Relaxed crystal structures

Ba24Cr7MoO48 (Cm), relaxed in r2SCAN:
{"group": "Cm", "cell": {"a": 12.593, "b": 20.192, "c": 12.781, "beta": 90.09}, "sites": [["Ba", "2a", 0, 0, 0], ["Ba", "2a", 0.2489, 0, 0.8072], ["Ba", "2a", 0.4986, 0, 0.0002], ["Ba", "2a", 0.7491, 0, 0.8102], ["Ba", "4b", 0.0002, 0.2488, 0.4991], ["Ba", "4b", 0.2404, 0.353, 0.0031], ["Ba", "4b", 0.2403, 0.3957, 0.5008], ["Ba", "4b", 0.2418, 0.1467, 0.0014], ["Ba", "4b", 0.245, 0.1038, 0.5024], ["Ba", "4b", 0.25, 0.2496, 0.3068], ["Ba", "4b", 0.4902, 0.3507, 0.8098], ["Ba", "4b", 0.4922, 0.1033, 0.3053], ["Ba", "4b", 0.4917, 0.1467, 0.8054], ["Ba", "4b", 0.4921, 0.3965, 0.3026], ["Cr", "2a", 0.2187, 0, 0.2174], ["Cr", "2a", 0.4695, 0, 0.5893], ["Cr", "2a", 0.7168, 0, 0.2177], ["Cr", "4b", 0.2155, 0.2494, 0.7177], ["Cr", "4b", 0.4661, 0.2493, 0.0895], ["Mo", "2a", 0.9737, 0, 0.5904], ["O", "2a", 0.1139, 0, 0.6048], ["O", "2a", 0.1808, 0, 0.3413], ["O", "2a", 0.3489, 0, 0.2067], ["O", "2a", 0.4301, 0, 0.4654], ["O", "2a", 0.5998, 0, 0.5991], ["O", "2a", 0.6786, 0, 0.3418], ["O", "2a", 0.8469, 0, 0.2067], ["O", "2a", 0.9341, 0, 0.4568], ["O", "4b", 0.0963, 0.2495, 0.0995], ["O", "4b", 0.119, 0.0813, 0.8987], ["O", "4b", 0.1191, 0.4189, 0.8999], ["O", "4b", 0.1203, 0.1676, 0.3992], ["O", "4b", 0.1199, 0.3299, 0.3979], ["O", "4b", 0.1625, 0.1837, 0.6621], ["O", "4b", 0.1638, 0.315, 0.6607], ["O", "4b", 0.1642, 0.4343, 0.1618], ["O", "4b", 0.1662, 0.0657, 0.1612], ["O", "4b", 0.1767, 0.2501, 0.8417], ["O", "4b", 0.3457, 0.2488, 0.7074], ["O", "4b", 0.3691, 0.4185, 0.9109], ["O", "4b", 0.3695, 0.0813, 0.9081], ["O", "4b", 0.3697, 0.3317, 0.4068], ["O", "4b", 0.3712, 0.1698, 0.4074], ["O", "4b", 0.4126, 0.3145, 0.1462], ["O", "4b", 0.4153, 0.1831, 0.1453], ["O", "4b", 0.4151, 0.4297, 0.6491], ["O", "4b", 0.4177, 0.0657, 0.6455], ["O", "4b", 0.4266, 0.2493, 0.9657]]}

Ba24Cr7TeO48 (Cm), relaxed in r2SCAN:
{"group": "Cm", "cell": {"a": 12.603, "b": 20.204, "c": 12.799, "beta": 90.07}, "sites": [["Ba", "2a", 0, 0, 0], ["Ba", "2a", 0.2491, 0, 0.1926], ["Ba", "2a", 0.4982, 0, 0.0002], ["Ba", "2a", 0.7494, 0, 0.1888], ["Ba", "4b", 0.0063, 0.1034, 0.6954], ["Ba", "4b", 0.0065, 0.3961, 0.6986], ["Ba", "4b", 0.0066, 0.1466, 0.195], ["Ba", "4b", 0.0082, 0.3504, 0.1894], ["Ba", "4b", 0.2489, 0.2495, 0.6942], ["Ba", "4b", 0.2527, 0.1043, 0.4984], ["Ba", "4b", 0.2565, 0.1466, 0.999], ["Ba", "4b", 0.2584, 0.3528, 0.997], ["Ba", "4b", 0.2593, 0.3953, 0.5004], ["Ba", "4b", 0.4988, 0.2483, 0.5017], ["Cr", "2a", 0.0289, 0, 0.4112], ["Cr", "2a", 0.279, 0, 0.7832], ["Cr", "2a", 0.7819, 0, 0.7822], ["Cr", "4b", 0.0325, 0.2491, 0.9111], ["Cr", "4b", 0.283, 0.2493, 0.2826], ["Te", "2a", 0.5236, 0, 0.4109], ["O", "2a", 0.0683, 0, 0.5348], ["O", "2a", 0.1489, 0, 0.7946], ["O", "2a", 0.316, 0, 0.6593], ["O", "2a", 0.3796, 0, 0.3958], ["O", "2a", 0.5646, 0, 0.5482], ["O", "2a", 0.6519, 0, 0.792], ["O", "2a", 0.8214, 0, 0.6586], ["O", "2a", 0.8987, 0, 0.4016], ["O", "4b", 0.0719, 0.249, 0.0347], ["O", "4b", 0.0806, 0.0657, 0.355], ["O", "4b", 0.0826, 0.1827, 0.8556], ["O", "4b", 0.0847, 0.4277, 0.3507], ["O", "4b", 0.0866, 0.3139, 0.8544], ["O", "4b", 0.1273, 0.1701, 0.5938], ["O", "4b", 0.1289, 0.0813, 0.0923], ["O", "4b", 0.1295, 0.3316, 0.5946], ["O", "4b", 0.1293, 0.4184, 0.0884], ["O", "4b", 0.153, 0.2487, 0.2929], ["O", "4b", 0.3218, 0.2502, 0.1588], ["O", "4b", 0.3317, 0.0657, 0.8392], ["O", "4b", 0.3341, 0.4343, 0.8385], ["O", "4b", 0.3348, 0.3148, 0.3398], ["O", "4b", 0.3359, 0.1836, 0.3381], ["O", "4b", 0.3784, 0.1674, 0.6011], ["O", "4b", 0.3794, 0.0813, 0.1015], ["O", "4b", 0.3792, 0.3295, 0.6031], ["O", "4b", 0.3796, 0.4187, 0.0999], ["O", "4b", 0.4024, 0.2492, 0.9011]]}

Ba24Cr7WO48 (Cm), relaxed in r2SCAN:
{"group": "Cm", "cell": {"a": 12.597, "b": 20.194, "c": 12.785, "beta": 90.12}, "sites": [["Ba", "2a", 0, 0, 0], ["Ba", "2a", 0.2488, 0, 0.8072], ["Ba", "2a", 0.4985, 0, 0.0003], ["Ba", "2a", 0.7489, 0, 0.8106], ["Ba", "4b", 0.0002, 0.2486, 0.499], ["Ba", "4b", 0.2403, 0.353, 0.0033], ["Ba", "4b", 0.24, 0.3955, 0.5008], ["Ba", "4b", 0.2417, 0.1467, 0.0013], ["Ba", "4b", 0.2455, 0.1039, 0.5025], ["Ba", "4b", 0.25, 0.2495, 0.3068], ["Ba", "4b", 0.4899, 0.3505, 0.8102], ["Ba", "4b", 0.4923, 0.1034, 0.3053], ["Ba", "4b", 0.4917, 0.1467, 0.8055], ["Ba", "4b", 0.4921, 0.3965, 0.3023], ["Cr", "2a", 0.219, 0, 0.2174], ["Cr", "2a", 0.47, 0, 0.5893], ["Cr", "2a", 0.7168, 0, 0.2178], ["Cr", "4b", 0.2153, 0.2493, 0.7178], ["Cr", "4b", 0.466, 0.2492, 0.0895], ["W", "2a", 0.9748, 0, 0.5902], ["O", "2a", 0.1159, 0, 0.6052], ["O", "2a", 0.1814, 0, 0.3413], ["O", "2a", 0.3492, 0, 0.2066], ["O", "2a", 0.4306, 0, 0.4655], ["O", "2a", 0.6003, 0, 0.5991], ["O", "2a", 0.6789, 0, 0.3419], ["O", "2a", 0.8468, 0, 0.2065], ["O", "2a", 0.9355, 0, 0.4559], ["O", "4b", 0.0962, 0.2495, 0.0995], ["O", "4b", 0.1188, 0.0813, 0.8986], ["O", "4b", 0.119, 0.4189, 0.9001], ["O", "4b", 0.1203, 0.1674, 0.3993], ["O", "4b", 0.1198, 0.3297, 0.3979], ["O", "4b", 0.1623, 0.1836, 0.6623], ["O", "4b", 0.1636, 0.3149, 0.6607], ["O", "4b", 0.1641, 0.4343, 0.1619], ["O", "4b", 0.1664, 0.0657, 0.1612], ["O", "4b", 0.1766, 0.2501, 0.8417], ["O", "4b", 0.3454, 0.2486, 0.7074], ["O", "4b", 0.3694, 0.0814, 0.908], ["O", "4b", 0.369, 0.4185, 0.9111], ["O", "4b", 0.3697, 0.3318, 0.4066], ["O", "4b", 0.3714, 0.1699, 0.4072], ["O", "4b", 0.4124, 0.3142, 0.1462], ["O", "4b", 0.4154, 0.183, 0.1452], ["O", "4b", 0.4157, 0.4293, 0.6492], ["O", "4b", 0.4182, 0.0657, 0.6455], ["O", "4b", 0.4265, 0.2492, 0.9657]]}

Ba24Cr7O44(SeO4) (Cm), relaxed in r2SCAN:
{"group": "Cm", "cell": {"a": 12.582, "b": 20.186, "c": 12.762, "beta": 90.02}, "sites": [["Ba", "2a", 0, 0, 0], ["Ba", "2a", 0.2494, 0, 0.1926], ["Ba", "2a", 0.4994, 0, 0.0004], ["Ba", "2a", 0.7502, 0, 0.1912], ["Ba", "4b", 0.0074, 0.3526, 0.1938], ["Ba", "4b", 0.0072, 0.3966, 0.696], ["Ba", "4b", 0.0076, 0.1032, 0.6955], ["Ba", "4b", 0.0076, 0.1469, 0.1948], ["Ba", "4b", 0.2496, 0.25, 0.6938], ["Ba", "4b", 0.2564, 0.1035, 0.4988], ["Ba", "4b", 0.2574, 0.1469, 0.9985], ["Ba", "4b", 0.2578, 0.3528, 0.9981], ["Ba", "4b", 0.2589, 0.3964, 0.4992], ["Ba", "4b", 0.4997, 0.2496, 0.5012], ["Cr", "2a", 0.0318, 0, 0.4108], ["Cr", "2a", 0.2812, 0, 0.7834], ["Cr", "2a", 0.7817, 0, 0.7818], ["Cr", "4b", 0.0323, 0.2498, 0.9112], ["Cr", "4b", 0.2825, 0.2501, 0.2827], ["Se", "2a", 0.5283, 0, 0.4115], ["O", "2a", 0.0709, 0, 0.5348], ["O", "2a", 0.1509, 0, 0.7946], ["O", "2a", 0.3189, 0, 0.6591], ["O", "2a", 0.3979, 0, 0.3998], ["O", "2a", 0.5651, 0, 0.5365], ["O", "2a", 0.6513, 0, 0.791], ["O", "2a", 0.8215, 0, 0.6579], ["O", "2a", 0.9015, 0, 0.4005], ["O", "4b", 0.0715, 0.2498, 0.0352], ["O", "4b", 0.0806, 0.4339, 0.3554], ["O", "4b", 0.0841, 0.0657, 0.3545], ["O", "4b", 0.0842, 0.1839, 0.855], ["O", "4b", 0.085, 0.3153, 0.8547], ["O", "4b", 0.1291, 0.1693, 0.593], ["O", "4b", 0.1295, 0.0812, 0.0918], ["O", "4b", 0.1301, 0.3314, 0.593], ["O", "4b", 0.1297, 0.4186, 0.0912], ["O", "4b", 0.1522, 0.2502, 0.2928], ["O", "4b", 0.3217, 0.2501, 0.1587], ["O", "4b", 0.3339, 0.0657, 0.8393], ["O", "4b", 0.3336, 0.4343, 0.8384], ["O", "4b", 0.3345, 0.1843, 0.339], ["O", "4b", 0.3349, 0.3158, 0.3391], ["O", "4b", 0.3793, 0.1687, 0.6016], ["O", "4b", 0.3796, 0.0812, 0.1013], ["O", "4b", 0.38, 0.3307, 0.6025], ["O", "4b", 0.3799, 0.4187, 0.1007], ["O", "4b", 0.402, 0.2498, 0.901]]}

Ba24Cr7O44(SO4) (Cm), relaxed in r2SCAN:
{"group": "Cm", "cell": {"a": 12.566, "b": 20.162, "c": 12.723, "beta": 90.06}, "sites": [["Ba", "2a", 0, 0, 0], ["Ba", "2a", 0.2483, 0, 0.806], ["Ba", "2a", 0.4974, 0, 0.999], ["Ba", "2a", 0.7487, 0, 0.8075], ["Ba", "4b", 0.0053, 0.147, 0.8052], ["Ba", "4b", 0.0063, 0.1028, 0.3039], ["Ba", "4b", 0.0072, 0.3527, 0.8046], ["Ba", "4b", 0.007, 0.3972, 0.3052], ["Ba", "4b", 0.2484, 0.2494, 0.3068], ["Ba", "4b", 0.2561, 0.355, 0.0054], ["Ba", "4b", 0.2564, 0.3973, 0.4997], ["Ba", "4b", 0.2566, 0.103, 0.5019], ["Ba", "4b", 0.2568, 0.1476, 0.0004], ["Ba", "4b", 0.4985, 0.2503, 0.4995], ["Cr", "2a", 0.03, 0, 0.5881], ["Cr", "2a", 0.2815, 0, 0.2165], ["Cr", "2a", 0.5315, 0, 0.5896], ["Cr", "4b", 0.0305, 0.2495, 0.0889], ["Cr", "4b", 0.2806, 0.2503, 0.7174], ["S", "2a", 0.7802, 0, 0.2196], ["O", "2a", 0.0693, 0, 0.4638], ["O", "2a", 0.151, 0, 0.206], ["O", "2a", 0.3205, 0, 0.341], ["O", "2a", 0.4011, 0, 0.6005], ["O", "2a", 0.5697, 0, 0.465], ["O", "2a", 0.6626, 0, 0.2128], ["O", "2a", 0.8155, 0, 0.332], ["O", "2a", 0.8993, 0, 0.5978], ["O", "4b", 0.0697, 0.2501, 0.9646], ["O", "4b", 0.082, 0.0658, 0.6449], ["O", "4b", 0.0819, 0.3154, 0.146], ["O", "4b", 0.0837, 0.1838, 0.1448], ["O", "4b", 0.0843, 0.4342, 0.6457], ["O", "4b", 0.1284, 0.3307, 0.4078], ["O", "4b", 0.1284, 0.4189, 0.9086], ["O", "4b", 0.1286, 0.0814, 0.9074], ["O", "4b", 0.1286, 0.1683, 0.4079], ["O", "4b", 0.1501, 0.2494, 0.7071], ["O", "4b", 0.3199, 0.2505, 0.8417], ["O", "4b", 0.3247, 0.4401, 0.1673], ["O", "4b", 0.3318, 0.3165, 0.6609], ["O", "4b", 0.3341, 0.0658, 0.1601], ["O", "4b", 0.334, 0.1849, 0.6608], ["O", "4b", 0.3785, 0.0813, 0.8975], ["O", "4b", 0.3787, 0.1685, 0.3986], ["O", "4b", 0.3787, 0.3311, 0.3976], ["O", "4b", 0.3787, 0.419, 0.9004], ["O", "4b", 0.4, 0.2513, 0.099]]}

Ba3O2(SO4) (Cmc21), relaxed in r2SCAN:
{"group": "Cmc2_1", "cell": {"a": 10.058, "b": 12.545, "c": 6.274}, "sites": [["Ba", "4a", 0, 0.0968, 0], ["Ba", "8b", 0.2072, 0.3996, 0.0141], ["S", "4a", 0, 0.3173, 0.5552], ["O", "4a", 0, 0.3097, 0.3194], ["O", "4a", 0, 0.4314, 0.6239], ["O", "8b", 0.1202, 0.2645, 0.6445], ["O", "8b", 0.1623, 0.0039, 0.2599]]}
